Relaxed structures from a DFT study of the Σ51 (117)[1-10] symmetric tilt grain boundary in CsCl-type IrAl

They can include metastable forms and reference structures, such as a clean host or a free molecule. Learned potentials proposed many of the starting structures, and made any amorphous part.

One form of the boundary (60 Al and 60 Ir atoms), relaxed in r2SCAN:
120
Lattice="4.2336 0 0 2.1168 15.1169 0 0 0 25.9789" pbc="T T T"
Al 4.234 4.325 0.13
Ir 2.117 12.896 0.241
Al 2.117 6.376 0.535
Ir 4.234 14.976 0.707
Al 4.234 8.426 0.934
Ir 4.234 1.928 1.205
Al 2.117 10.498 1.333
Ir 2.117 4.03 1.583
Al 4.234 12.599 1.723
Ir 4.234 6.085 2.006
Al 2.117 14.665 2.215
Ir 2.117 8.09 2.437
Al 2.117 1.629 2.669
Ir 4.234 10.165 2.791
Al 4.234 3.743 3.098
Ir 2.117 12.294 3.102
Al 2.117 5.781 3.661
Ir 4.234 14.39 3.663
Al 4.234 7.771 3.989
Ir 4.234 1.267 4.152
Al 2.117 9.772 4.262
Ir 2.117 3.379 4.448
Al 4.234 12.066 4.534
Ir 4.234 5.502 5.056
Al 2.117 14.103 5.449
Al 2.117 0.868 5.737
Ir 2.117 7.456 5.685
Ir 4.234 9.569 5.739
Ir 2.117 11.655 5.791
Al 4.234 3.146 5.858
Al 4.234 11.755 7.101
Ir 4.234 0.92 7.24
Ir 2.117 3.03 7.189
Al 4.234 7.385 7.244
Al 2.117 9.576 7.224
Al 2.117 5.491 7.56
Ir 4.234 14.074 7.875
Al 4.234 3.441 8.476
Ir 2.117 11.967 8.487
Ir 4.234 9.826 8.71
Al 2.117 1.263 8.871
Ir 2.117 7.748 8.946
Al 2.117 14.368 9.233
Ir 4.234 5.778 9.38
Al 4.234 12.289 9.813
Ir 2.117 3.703 9.944
Al 2.117 10.143 10.159
Ir 4.234 1.6 10.321
Al 4.234 8.069 10.499
Ir 4.234 14.655 10.81
Al 2.117 6.06 10.883
Al 4.234 4.033 11.347
Ir 2.117 12.585 11.293
Ir 4.234 10.469 11.637
Al 2.117 1.937 11.784
Ir 2.117 8.406 12.007
Al 2.117 14.954 12.248
Ir 4.234 6.38 12.447
Al 4.234 12.862 12.72
Ir 2.117 4.322 12.85
Al 2.117 10.792 13.119
Ir 4.234 2.221 13.23
Al 4.234 8.741 13.524
Ir 2.117 0.141 13.696
Al 2.117 6.691 13.924
Ir 2.117 13.189 14.195
Al 4.234 4.618 14.323
Ir 4.234 11.087 14.573
Al 2.117 2.518 14.712
Ir 2.117 9.032 14.995
Al 4.234 0.452 15.205
Ir 4.234 7.027 15.426
Al 4.234 13.488 15.659
Ir 2.117 4.952 15.78
Ir 4.234 2.823 16.092
Al 2.117 11.374 16.087
Ir 2.117 0.727 16.653
Al 4.234 9.336 16.65
Al 2.117 7.346 16.978
Ir 2.117 13.85 17.141
Al 4.234 5.345 17.251
Ir 4.234 11.738 17.437
Al 2.117 3.051 17.524
Ir 2.117 9.615 18.046
Al 4.234 1.014 18.438
Ir 2.117 5.548 18.729
Ir 4.234 7.661 18.675
Al 4.234 14.249 18.727
Ir 4.234 3.462 18.78
Al 2.117 11.971 18.847
Al 2.117 3.362 20.091
Al 4.234 5.541 20.214
Al 2.117 7.731 20.234
Ir 4.234 12.087 20.179
Ir 2.117 14.197 20.229
Al 4.234 9.626 20.549
Ir 2.117 1.043 20.865
Ir 4.234 3.15 21.477
Al 2.117 11.676 21.465
Ir 2.117 5.291 21.699
Ir 4.234 7.369 21.935
Al 4.234 13.854 21.86
Al 4.234 0.749 22.223
Ir 2.117 9.339 22.37
Al 2.117 2.828 22.803
Ir 4.234 11.414 22.934
Al 4.234 4.974 23.148
Ir 2.117 13.517 23.311
Al 2.117 7.047 23.489
Ir 2.117 0.462 23.8
Al 4.234 9.057 23.873
Ir 4.234 2.532 24.283
Al 2.117 11.084 24.337
Ir 2.117 4.648 24.626
Al 4.234 13.179 24.774
Ir 4.234 6.711 24.996
Al 4.234 0.163 25.238
Ir 2.117 8.737 25.437
Al 2.117 2.255 25.709
Ir 4.234 10.795 25.84

One form of the boundary (122 Al and 122 Ir atoms), relaxed in r2SCAN:
244
Lattice="8.4672 0 0 2.1168 15.1169 0 0 0 26.4226" pbc="T T T"
Ir 5.293 11.822 0.08
Ir 9.543 11.827 0.071
Al 1.068 5.31 0.294
Al 5.306 5.308 0.293
Ir 3.184 13.906 0.517
Ir 7.427 13.917 0.456
Al 3.181 7.378 0.739
Al 7.424 7.357 0.716
Ir 7.425 0.848 0.942
Ir 3.188 0.852 0.956
Al 5.295 9.422 1.131
Al 9.542 9.454 1.166
Ir 1.065 2.922 1.379
Ir 5.313 2.919 1.368
Al 7.427 11.526 1.538
Al 3.169 11.545 1.589
Ir 3.186 5.02 1.729
Ir 7.421 5.012 1.731
Al 5.291 13.603 1.981
Al 9.554 13.589 2.016
Ir 1.066 7.083 2.19
Ir 5.305 7.074 2.185
Al 1.057 0.534 2.472
Al 5.325 0.532 2.452
Ir 7.412 9.105 2.607
Ir 3.187 9.117 2.651
Al 3.185 2.613 2.839
Al 7.427 2.556 2.874
Ir 5.28 11.162 2.963
Ir 9.542 11.2 2.992
Al 1.069 4.736 3.234
Al 5.304 4.734 3.229
Ir 7.433 13.305 3.287
Ir 3.144 13.322 3.548
Al 3.188 6.803 3.802
Al 7.423 6.794 3.807
Ir 3.177 0.259 3.927
Ir 7.431 0.181 3.983
Al 5.299 8.793 4.143
Al 9.535 8.82 4.147
Ir 1.074 2.273 4.339
Ir 5.303 2.267 4.319
Al 7.44 10.824 4.397
Al 3.16 10.958 4.509
Ir 3.189 4.399 4.566
Ir 7.418 4.388 4.566
Al 5.363 12.983 4.649
Ir 1.086 6.529 5.174
Ir 5.298 6.513 5.169
Al 5.313 0.019 5.687
Ir 3.193 8.523 5.797
Ir 7.406 8.468 5.811
Ir 5.304 10.625 5.842
Al 10.038 13.088 5.843
Al 3.339 15.084 5.762
Al 7.425 1.938 5.863
Al 3.192 1.973 5.86
Ir 9.532 10.611 5.858
Ir 7.505 12.694 5.919
Al 1.057 4.201 5.967
Al 5.302 4.182 5.967
Al 5.294 12.767 7.145
Al 3.15 10.752 7.224
Ir 3.177 4.114 7.285
Ir 7.408 4.091 7.293
Al 5.293 8.442 7.341
Al 9.522 8.469 7.346
Al 7.426 10.636 7.306
Ir 1.06 2.03 7.356
Ir 5.288 2.012 7.37
Al 3.16 6.569 7.65
Al 7.41 6.552 7.673
Ir 9.519 15.028 7.656
Ir 3.145 0.023 7.761
Ir 3.113 13.071 8.24
Ir 7.394 13.032 8.496
Al 1.054 4.536 8.556
Al 5.291 4.53 8.555
Ir 5.26 10.897 8.743
Ir 9.523 10.946 8.716
Al 7.405 2.235 8.875
Al 3.17 2.312 8.922
Ir 3.17 8.843 8.972
Ir 7.391 8.836 9.026
Al 1.026 0.285 9.213
Al 5.302 0.279 9.231
Ir 1.046 6.861 9.453
Ir 5.284 6.851 9.457
Al 9.526 13.35 9.698
Al 5.251 13.361 9.751
Ir 3.168 4.771 10.01
Ir 7.402 4.763 10.012
Al 3.145 11.281 10.112
Al 7.408 11.242 10.173
Ir 1.042 2.659 10.353
Ir 5.293 2.657 10.364
Al 5.275 9.154 10.536
Al 9.523 9.192 10.493
Ir 3.164 0.59 10.781
Ir 7.398 0.587 10.796
Al 3.161 7.14 10.919
Al 7.402 7.12 10.94
Ir 3.155 13.658 11.224
Ir 7.4 13.665 11.28
Al 1.049 5.09 11.401
Al 5.285 5.087 11.402
Ir 5.268 11.563 11.634
Ir 9.521 11.572 11.644
Al 3.166 2.991 11.818
Al 7.401 2.989 11.822
Ir 3.16 9.495 11.998
Ir 7.4 9.487 12.018
Al 1.049 0.91 12.239
Al 5.278 0.907 12.25
Ir 1.048 7.444 12.464
Ir 5.282 7.444 12.465
Al 5.281 13.944 12.686
Al 9.508 13.942 12.698
Ir 3.163 5.382 12.892
Ir 7.402 5.377 12.907
Al 3.161 11.881 13.101
Al 7.395 11.88 13.104
Ir 1.041 3.289 13.282
Ir 5.291 3.295 13.291
Al 5.278 9.809 13.505
Al 9.516 9.807 13.505
Ir 3.157 1.2 13.668
Ir 7.4 1.211 13.729
Al 3.16 7.76 13.928
Al 7.403 7.739 13.951
Ir 3.159 14.269 14.153
Ir 7.396 14.265 14.168
Al 5.289 5.695 14.342
Al 1.042 5.663 14.377
Ir 5.271 12.198 14.58
Ir 9.519 12.195 14.59
Al 3.157 3.591 14.75
Al 7.415 3.572 14.8
Ir 3.163 10.105 14.942
Ir 7.398 10.097 14.94
Al 1.03 1.528 15.228
Al 5.293 1.514 15.192
Ir 5.279 8.042 15.396
Ir 9.518 8.034 15.402
Al 5.259 14.585 15.664
Al 9.527 14.582 15.683
Ir 3.172 6.012 15.819
Ir 7.397 6 15.862
Al 7.399 12.504 16.05
Al 3.157 12.561 16.085
Ir 1.042 3.917 16.203
Ir 5.304 3.955 16.174
Al 5.28 10.383 16.44
Al 9.515 10.381 16.446
Ir 3.151 1.812 16.499
Ir 7.44 1.795 16.759
Al 3.161 8.323 17.018
Al 7.396 8.314 17.013
Ir 7.407 14.857 17.138
Ir 3.153 14.936 17.194
Al 1.049 6.297 17.359
Al 5.285 6.324 17.354
Ir 5.281 12.85 17.531
Al 3.144 4.293 17.609
Ir 9.51 12.844 17.551
Al 7.424 4.159 17.72
Ir 3.166 10.729 17.777
Ir 7.395 10.718 17.777
Al 5.221 2.134 17.86
Ir 5.286 8.604 18.38
Ir 9.498 8.588 18.385
Al 5.271 15.098 18.898
Al 7.245 0.033 18.974
Ir 3.178 6.649 19.022
Ir 7.391 6.594 19.008
Al 0.546 2.029 19.054
Ir 3.079 2.423 19.131
Ir 1.052 4.506 19.069
Ir 5.28 4.492 19.053
Al 7.392 13.144 19.072
Al 3.159 13.179 19.074
Al 5.282 10.934 19.178
Al 9.527 10.916 19.179
Al 5.29 2.35 20.356
Al 7.434 4.365 20.435
Al 3.158 4.481 20.517
Ir 3.176 11.026 20.504
Ir 7.407 11.002 20.496
Al 1.062 6.648 20.557
Al 5.291 6.675 20.552
Ir 5.296 13.105 20.581
Ir 9.524 13.087 20.567
Ir 1.065 0.089 20.868
Al 7.424 8.548 20.862
Al 3.174 8.565 20.884
Ir 7.439 15.094 20.972
Ir 7.471 2.046 21.451
Ir 3.19 2.085 21.707
Al 5.293 10.587 21.767
Al 9.53 10.581 21.767
Ir 1.061 4.171 21.927
Ir 5.324 4.22 21.955
Al 7.414 12.805 22.133
Al 3.179 12.882 22.086
Ir 3.193 6.281 22.237
Ir 7.414 6.274 22.183
Al 5.282 14.838 22.443
Al 9.558 14.832 22.424
Ir 5.3 8.266 22.668
Ir 9.538 8.256 22.665
Al 1.058 1.767 22.91
Al 5.333 1.756 22.963
Ir 7.416 10.346 23.222
Ir 3.182 10.354 23.223
Al 7.439 3.836 23.324
Al 3.176 3.875 23.385
Ir 5.291 12.46 23.576
Ir 9.542 12.458 23.564
Al 1.061 5.925 23.704
Al 5.309 5.963 23.747
Ir 3.186 14.53 24.007
Ir 7.42 14.526 23.992
Al 7.423 7.977 24.13
Al 3.182 7.997 24.151
Ir 7.429 1.459 24.435
Ir 3.184 1.452 24.492
Al 5.299 10.03 24.613
Al 9.535 10.027 24.612
Ir 5.316 3.554 24.845
Ir 1.063 3.545 24.855
Al 3.183 12.128 25.034
Al 7.418 12.125 25.029
Ir 3.184 5.63 25.23
Ir 7.424 5.622 25.209
Al 5.306 14.21 25.461
Al 9.535 14.207 25.45
Ir 5.302 7.673 25.677
Ir 9.536 7.673 25.675
Al 1.076 1.175 25.909
Al 5.303 1.173 25.898
Ir 3.182 9.74 26.118
Ir 7.421 9.735 26.104
Al 3.189 3.237 26.315
Al 7.423 3.236 26.312

One form of the boundary (118 Al and 118 Ir atoms), relaxed in r2SCAN:
236
Lattice="8.4672 0 0 -2.1168 15.1169 0 0 0 25.7747" pbc="T T T"
Al 0.001 4.414 0.147
Al 4.233 4.415 0.148
Ir 2.117 12.997 0.277
Ir 6.351 12.997 0.277
Al 2.117 6.473 0.545
Al 6.35 6.479 0.553
Ir 0 15.063 0.78
Ir 4.234 15.062 0.792
Al 0.002 8.528 0.954
Al 4.233 8.533 0.958
Ir 0 2.019 1.24
Ir 4.234 2.02 1.241
Al 2.119 10.595 1.358
Al 6.349 10.598 1.361
Ir 2.118 4.126 1.611
Ir 6.35 4.125 1.608
Al 0 12.679 1.762
Al 4.233 12.673 1.766
Ir 0 6.185 2.018
Ir 4.233 6.187 2.022
Al 2.118 14.752 2.25
Al 6.35 14.752 2.25
Ir 2.118 8.195 2.47
Ir 6.349 8.197 2.472
Al 2.117 1.725 2.694
Al 6.35 1.721 2.702
Ir 0 10.266 2.817
Ir 4.233 10.275 2.819
Al -0.002 3.838 3.11
Al 4.235 3.843 3.115
Ir 2.124 12.389 3.157
Ir 6.343 12.39 3.157
Al 2.119 5.868 3.645
Al 6.347 5.87 3.64
Ir 4.233 14.442 3.717
Ir 0 14.46 3.715
Al 0 7.888 4.002
Al 4.233 7.892 4.01
Ir 0 1.37 4.165
Ir 4.233 1.37 4.166
Al 2.124 9.92 4.291
Al 6.343 9.923 4.291
Ir 2.118 3.481 4.47
Ir 6.348 3.48 4.476
Al 0 12.113 4.599
Al 4.233 12.096 4.698
Ir -0.006 5.591 5.059
Ir 4.239 5.61 5.087
Al 2.082 14.174 5.368
Al 6.385 14.174 5.369
Ir 2.097 7.552 5.632
Ir 6.37 7.561 5.629
Al 2.116 0.954 5.702
Al 6.35 0.969 5.681
Ir 0 9.703 5.744
Ir 4.232 9.666 5.742
Al 0.007 3.253 5.884
Al 4.226 3.256 5.884
Ir 2.117 11.76 5.91
Ir 6.35 11.761 5.91
Ir 4.233 13.692 6.772
Ir -0.023 0.905 7.21
Ir 4.256 0.905 7.21
Ir 2.117 2.963 7.201
Ir 6.35 3.005 7.196
Al 0.001 7.403 7.207
Al 4.23 7.409 7.21
Al 2.135 9.573 7.2
Al 6.331 9.576 7.2
Al -0.001 12.008 7.18
Al 2.135 5.451 7.354
Al 6.329 5.484 7.352
Ir 2.128 11.857 8.449
Ir 6.337 11.858 8.45
Al 0.005 3.325 8.493
Al 4.228 3.329 8.494
Ir 4.232 9.755 8.644
Al 2.116 0.971 8.706
Al 6.35 0.991 8.72
Ir 0 9.775 8.658
Ir 2.097 7.648 8.84
Ir 6.369 7.657 8.844
Al 2.133 14.236 9.065
Al 6.334 14.236 9.065
Ir -0.004 5.676 9.323
Ir 4.235 5.695 9.312
Al 4.233 12.257 9.644
Al -0.001 12.237 9.765
Ir 2.117 3.58 9.913
Ir 6.348 3.583 9.907
Al 2.129 10.05 10.105
Al 6.337 10.054 10.106
Ir -0.005 1.461 10.241
Ir 4.237 1.461 10.24
Al 0 7.985 10.416
Al 4.233 8.002 10.395
Ir 0 14.56 10.731
Ir 4.233 14.553 10.74
Al 2.116 5.954 10.789
Al 6.349 5.956 10.791
Ir 2.129 12.499 11.231
Ir 6.337 12.5 11.231
Al -0.002 3.921 11.284
Al 4.234 3.924 11.283
Ir 0 10.379 11.569
Ir 4.233 10.392 11.567
Al 2.117 1.821 11.709
Al 6.35 1.822 11.706
Ir 2.118 8.302 11.923
Ir 6.348 8.304 11.922
Al 2.113 14.856 12.181
Al 6.354 14.857 12.181
Ir -0.001 6.281 12.376
Ir 4.233 6.285 12.369
Al 0 12.779 12.64
Al 4.233 12.775 12.644
Ir 2.117 4.223 12.785
Ir 6.35 4.222 12.788
Al 2.118 10.702 13.035
Al 6.349 10.703 13.034
Ir 0 2.12 13.164
Ir 4.234 2.12 13.164
Al 0 8.638 13.44
Al 4.233 8.644 13.433
Ir 2.117 0.055 13.68
Ir 6.35 0.054 13.667
Al 2.118 6.584 13.846
Al 6.349 6.589 13.842
Ir 2.116 13.097 14.128
Ir 6.35 13.098 14.127
Al 0.001 4.519 14.248
Al 4.232 4.522 14.246
Ir 0.001 10.992 14.495
Ir 4.233 10.991 14.498
Al 6.35 2.438 14.649
Al 2.117 2.444 14.654
Ir 2.117 8.93 14.91
Ir 6.35 8.932 14.906
Al 0.001 0.365 15.138
Al 4.233 0.365 15.137
Ir 0.001 6.92 15.359
Ir 4.232 6.922 15.357
Al 0.001 13.396 15.59
Al 4.233 13.391 15.581
Ir 2.117 4.841 15.707
Ir 6.35 4.851 15.704
Ir 0.007 2.727 16.045
Ir 4.227 2.728 16.044
Al 2.115 11.274 16.002
Al 6.352 11.279 15.998
Al 0.003 9.247 16.528
Al 4.231 9.248 16.532
Ir 2.117 0.675 16.604
Ir 6.35 0.657 16.602
Al 2.117 7.225 16.898
Al 6.35 7.229 16.889
Ir 2.117 13.747 17.054
Ir 6.351 13.747 17.053
Al 0.008 5.194 17.178
Al 4.227 5.197 17.178
Ir 0.002 11.637 17.363
Ir 4.232 11.636 17.358
Al 6.35 3.004 17.487
Al 2.117 3.02 17.586
Ir 6.356 9.526 17.946
Ir 2.111 9.507 17.974
Al -0.035 0.943 18.257
Al 4.268 0.943 18.256
Ir -0.019 7.556 18.516
Ir 4.254 7.565 18.519
Ir 6.35 5.414 18.631
Ir 2.118 5.451 18.629
Al 0 14.148 18.569
Al 4.234 14.163 18.589
Ir 0.001 3.356 18.797
Ir 4.234 3.357 18.798
Al 2.125 11.861 18.772
Al 6.343 11.864 18.771
Ir 2.118 1.425 19.66
Al 6.351 3.109 20.067
Al 0.02 5.541 20.088
Al 4.215 5.544 20.087
Al 2.12 7.708 20.097
Al 6.349 7.714 20.095
Ir 0 12.112 20.083
Ir 4.234 12.154 20.088
Ir 2.095 14.212 20.098
Ir 6.374 14.212 20.098
Al 0.022 9.633 20.24
Al 4.215 9.666 20.242
Ir 0.013 3.259 21.337
Ir 4.222 3.26 21.337
Al 2.123 11.787 21.381
Al 6.345 11.792 21.38
Ir 6.35 5.342 21.546
Ir 2.118 5.362 21.531
Al 0 14.126 21.607
Al 4.234 14.146 21.594
Ir -0.019 7.46 21.731
Ir 4.254 7.469 21.727
Al 0.017 0.881 21.952
Al 4.217 0.881 21.952
Ir 2.115 9.422 22.199
Ir 6.354 9.441 22.21
Al 2.118 2.86 22.532
Al 6.351 2.88 22.652
Ir 0.002 11.534 22.794
Ir 4.233 11.537 22.8
Al 0.013 5.063 22.993
Al 4.221 5.067 22.992
Ir 2.113 13.656 23.128
Ir 6.355 13.655 23.128
Al 2.118 7.115 23.283
Al 6.35 7.132 23.304
Ir 2.117 0.564 23.628
Ir 6.351 0.557 23.618
Al 0.001 9.161 23.679
Al 4.234 9.163 23.676
Ir 0.013 2.617 24.118
Ir 4.222 2.618 24.119
Al 2.116 11.193 24.17
Al 6.352 11.196 24.172
Ir 2.118 4.725 24.455
Ir 6.351 4.738 24.457
Al 0.001 13.295 24.594
Al 4.234 13.296 24.596
Ir 0.002 6.813 24.81
Ir 4.233 6.815 24.811
Al -0.003 0.26 25.068
Al 4.238 0.261 25.069
Ir 2.117 8.832 25.257
Ir 6.351 8.836 25.263
Al 2.117 2.342 25.531
Al 6.35 2.338 25.528
Ir 0.001 10.895 25.675
Ir 4.234 10.894 25.673

One form of the boundary (60 Al and 60 Ir atoms), relaxed in r2SCAN:
120
Lattice="4.2336 0 0 2.1168 15.1169 0 0 0 26.1763" pbc="T T T"
Al 1.058 1.004 0.122
Ir 3.175 9.559 0.322
Al 3.175 3.087 0.553
Ir 5.292 11.637 0.682
Al 1.058 5.155 0.991
Ir 3.175 13.745 1.073
Al 3.175 7.2 1.428
Ir 3.175 0.681 1.581
Al 5.292 9.226 1.792
Ir 1.058 2.759 2.009
Al 3.175 11.347 2.148
Ir 3.175 4.857 2.389
Al 5.292 13.446 2.539
Ir 1.058 6.908 2.914
Al 1.058 0.406 3.119
Ir 3.175 8.95 3.32
Al 3.175 2.425 3.473
Ir 5.292 10.993 3.56
Al 1.058 4.574 3.993
Ir 3.175 13.146 3.962
Ir 3.175 0.049 4.634
Al 3.175 6.618 4.574
Al 5.292 8.55 4.891
Ir 1.058 2.123 4.951
Al 3.175 10.827 5.079
Ir 3.175 4.187 5.18
Al 5.292 12.785 5.194
Ir 1.058 6.244 6.065
Al 3.175 1.954 6.424
Ir 3.175 8.482 6.443
Ir 5.292 10.609 6.447
Al 3.175 15.004 6.464
Ir 3.175 4.299 7.634
Al 5.292 12.851 7.649
Al 3.175 10.865 7.8
Ir 1.058 2.21 7.9
Al 5.292 8.487 7.946
Ir 3.175 0.127 8.25
Al 3.175 6.672 8.313
Al 1.058 4.74 8.802
Ir 3.175 13.23 8.872
Ir 5.292 11.063 9.303
Al 3.175 2.548 9.368
Ir 3.175 9.011 9.562
Al 1.058 0.502 9.737
Ir 1.058 7.001 10.011
Al 5.292 13.516 10.31
Ir 3.175 4.961 10.469
Al 3.175 11.418 10.704
Ir 1.058 2.866 10.833
Al 5.292 9.304 11.089
Ir 3.175 0.773 11.256
Al 3.175 7.294 11.481
Ir 3.175 13.83 11.764
Al 1.058 5.251 11.884
Ir 5.292 11.724 12.176
Al 3.175 3.18 12.292
Ir 3.175 9.648 12.555
Al 1.058 1.102 12.711
Ir 5.292 7.611 13.022
Al 5.292 14.113 13.21
Ir 3.175 5.558 13.41
Al 3.175 12.03 13.641
Ir 1.058 3.48 13.77
Al 5.292 9.962 14.079
Ir 3.175 1.372 14.161
Al 3.175 7.917 14.516
Ir 3.175 14.436 14.669
Al 1.058 5.891 14.881
Ir 5.292 12.358 15.097
Al 3.175 3.77 15.236
Ir 3.175 10.26 15.477
Al 1.058 1.671 15.627
Ir 5.292 8.209 16.002
Al 5.292 14.711 16.207
Ir 3.175 6.167 16.408
Ir 1.058 4.124 16.648
Al 3.175 12.692 16.562
Ir 3.175 1.971 17.051
Al 5.292 10.543 17.081
Al 3.175 8.499 17.662
Ir 3.175 15.068 17.722
Al 1.058 6.567 17.979
Ir 5.292 12.994 18.039
Al 3.175 4.29 18.167
Al 1.058 2.332 18.282
Ir 3.175 10.93 18.268
Ir 5.292 8.873 19.153
Ir 1.058 4.508 19.535
Ir 3.175 6.635 19.531
Al 3.175 13.163 19.512
Al 3.175 0.113 19.552
Al 1.058 2.266 20.737
Ir 3.175 10.818 20.722
Al 3.175 4.252 20.888
Al 1.058 6.63 21.034
Ir 5.292 12.907 20.988
Ir 3.175 14.99 21.338
Al 3.175 8.445 21.401
Al 5.292 10.377 21.89
Ir 3.175 1.887 21.96
Ir 1.058 4.054 22.391
Al 3.175 12.569 22.457
Ir 3.175 6.106 22.65
Al 5.292 14.615 22.825
Ir 5.292 8.116 23.099
Al 1.058 1.601 23.398
Ir 3.175 10.156 23.557
Al 3.175 3.699 23.792
Ir 5.292 12.251 23.921
Al 1.058 5.813 24.178
Ir 3.175 14.344 24.344
Al 3.175 7.823 24.569
Ir 3.175 1.287 24.853
Al 5.292 9.866 24.972
Ir 1.058 3.393 25.264
Al 3.175 11.937 25.38
Ir 3.175 5.469 25.643
Al 5.292 14.015 25.799
Ir 1.058 7.506 26.11

One form of the boundary (60 Al and 60 Ir atoms), relaxed in r2SCAN:
120
Lattice="4.2336 0 0 2.1168 15.1169 0 0 0 26.217" pbc="T T T"
Al 5.292 9.606 0.089
Ir 1.058 3.125 0.359
Al 3.175 11.686 0.481
Ir 3.175 5.212 0.735
Al 5.292 13.762 0.912
Ir 1.058 7.25 1.18
Al 1.058 0.724 1.37
Ir 3.175 9.27 1.584
Al 3.175 2.832 1.824
Ir 5.292 11.371 1.919
Al 1.058 4.924 2.249
Ir 3.175 13.498 2.288
Ir 3.175 0.437 2.844
Al 3.175 6.929 2.755
Al 5.292 8.944 3.118
Ir 1.058 2.455 3.268
Al 3.175 11.035 3.364
Ir 3.175 4.577 3.695
Al 5.292 13.23 3.876
Ir 1.058 6.606 4.335
Al 1.058 0.115 4.466
Ir 3.175 8.634 4.657
Al 3.175 2.162 4.818
Ir 5.292 10.763 4.796
Al 1.058 4.22 4.971
Ir 3.175 12.829 5.023
Ir 1.058 2.005 6.23
Al 3.175 6.409 6.23
Al 5.292 8.486 6.23
Al 3.175 10.609 6.23
Ir 5.292 14.924 6.23
Ir 3.175 12.829 7.438
Al 1.058 4.22 7.489
Al 3.175 2.162 7.642
Ir 5.292 10.763 7.665
Ir 3.175 8.634 7.803
Al 1.058 0.115 7.995
Ir 1.058 6.606 8.125
Al 5.292 13.23 8.585
Ir 3.175 4.577 8.765
Al 3.175 11.035 9.096
Ir 1.058 2.455 9.193
Al 5.292 8.944 9.343
Ir 3.175 0.437 9.616
Al 3.175 6.929 9.706
Al 1.058 4.924 10.211
Ir 3.175 13.498 10.173
Ir 5.292 11.371 10.541
Al 3.175 2.832 10.636
Ir 3.175 9.27 10.876
Al 1.058 0.724 11.091
Ir 1.058 7.25 11.28
Al 5.292 13.762 11.548
Ir 3.175 5.212 11.725
Al 3.175 11.686 11.98
Ir 1.058 3.125 12.101
Al 5.292 9.606 12.371
Ir 3.175 1.037 12.531
Al 3.175 7.558 12.784
Ir 3.175 14.08 13.038
Al 1.058 5.511 13.198
Ir 5.292 11.992 13.468
Al 3.175 3.43 13.589
Ir 3.175 9.905 13.844
Al 1.058 1.355 14.021
Ir 5.292 7.867 14.289
Al 5.292 14.393 14.478
Ir 3.175 5.847 14.693
Al 3.175 12.285 14.933
Ir 1.058 3.746 15.028
Ir 3.175 1.619 15.396
Al 5.292 10.193 15.358
Al 3.175 8.188 15.863
Ir 3.175 14.68 15.953
Al 1.058 6.173 16.226
Ir 5.292 12.662 16.376
Al 3.175 4.082 16.473
Ir 3.175 10.54 16.804
Al 1.058 1.887 16.984
Ir 5.292 8.511 17.444
Al 5.292 15.001 17.574
Ir 3.175 6.482 17.766
Ir 1.058 4.354 17.904
Al 3.175 12.955 17.927
Ir 3.175 2.288 18.131
Al 5.292 10.897 18.08
Ir 1.058 0.193 19.339
Al 3.175 4.508 19.339
Al 1.058 6.631 19.339
Al 3.175 8.708 19.339
Ir 5.292 13.112 19.339
Ir 3.175 2.288 20.546
Al 5.292 10.897 20.598
Ir 1.058 4.354 20.773
Al 3.175 12.955 20.751
Ir 3.175 6.482 20.912
Al 5.292 15.001 21.103
Ir 5.292 8.511 21.234
Al 1.058 1.887 21.693
Ir 3.175 10.54 21.874
Al 3.175 4.082 22.205
Ir 5.292 12.662 22.301
Al 1.058 6.173 22.451
Ir 3.175 14.68 22.724
Al 3.175 8.188 22.814
Ir 3.175 1.619 23.281
Al 5.292 10.193 23.319
Ir 1.058 3.746 23.65
Al 3.175 12.285 23.745
Ir 3.175 5.847 23.985
Al 5.292 14.393 24.199
Ir 5.292 7.867 24.389
Al 1.058 1.355 24.657
Ir 3.175 9.905 24.834
Al 3.175 3.43 25.088
Ir 5.292 11.992 25.21
Al 1.058 5.511 25.48
Ir 3.175 14.08 25.64
Al 3.175 7.558 25.893
Ir 3.175 1.037 26.146
